Relaxed surfaces of Ta2Mo2O11 (R-3m)

Miller indices refer to the conventional cell with roughly a = 5.6 Å, c = 25.0 Å. A slab's termination, or an adsorbate's site, needn't be the most stable one. Unless it was free, the lattice is the bulk crystal's, which may come from another functional.

A (0001) slab (4 Mo, 22 O and 4 Ta atoms), relaxed in r2SCAN+rVV10:
30
Lattice="5.6392 0 0 -2.8196 4.8837 0 0 0 32.3824" pbc="T T F"
O 0 0 7.465
Mo 0 0 9.143
O 0 1.687 9.747
O -1.358 4.04 9.747
O 1.358 4.04 9.747
Ta 0 3.256 11.043
O 2.82 0.002 12.033
O 1.412 2.441 12.033
O 4.227 2.441 12.033
Ta 2.82 1.628 13.026
O 1.454 0.839 14.317
O 4.185 0.839 14.317
O 2.82 3.205 14.317
Mo 0 0 14.923
O 0 3.256 15.759
O 0 0 16.624
Mo 0 3.256 17.46
O 2.82 0.051 18.065
O 1.454 2.416 18.065
O 4.185 2.416 18.065
Ta 2.82 1.628 19.356
O 1.412 0.815 20.35
O 4.227 0.815 20.35
O 2.82 3.254 20.35
Ta 0 0 21.34
O 0 1.568 22.636
O -1.461 4.099 22.636
O 1.461 4.099 22.636
Mo 0 3.256 23.239
O 0 3.256 24.917

A (0001) slab (6 Mo, 33 O and 6 Ta atoms), relaxed in r2SCAN+rVV10 with the first 17 atoms held:
45
Lattice="5.6392 0 0 -2.8196 4.8837 0 0 0 40.6898" pbc="T T F"
O 0 3.256 15.757
O 0 0 16.625
Mo 0 3.256 17.459
O 2.82 0.051 18.064
O 1.454 2.416 18.064
O 4.185 2.416 18.064
Ta 2.82 1.628 19.355
O 1.41 0.814 20.345
O 4.229 0.814 20.345
O 2.82 3.256 20.345
Ta 0 0 21.334
O 0 1.577 22.626
O -1.454 4.095 22.626
O 1.454 4.095 22.626
Mo 0 3.256 23.231
O 2.82 1.628 24.065
O 0 3.256 24.932
O 0 0 7.464
Mo 0 0 9.142
O 0 1.688 9.745
O -1.358 4.04 9.745
O 1.358 4.04 9.745
Ta 0 3.256 11.042
O 2.82 0.002 12.032
O 1.412 2.441 12.032
O 4.227 2.441 12.032
Ta 2.82 1.628 13.026
O 1.454 0.839 14.317
O 4.186 0.839 14.317
O 2.82 3.205 14.317
Mo 0 0 14.923
Mo 2.82 1.628 25.766
O 1.366 0.789 26.372
O 4.273 0.789 26.372
O 2.82 3.306 26.372
Ta 0 0 27.664
O 0 1.626 28.657
O -1.412 4.071 28.657
O 1.412 4.071 28.657
Ta 0 3.256 29.648
O -1.358 2.472 30.945
O 1.358 2.472 30.945
O 0 4.824 30.945
Mo 2.82 1.628 31.548
O 2.82 1.628 33.226
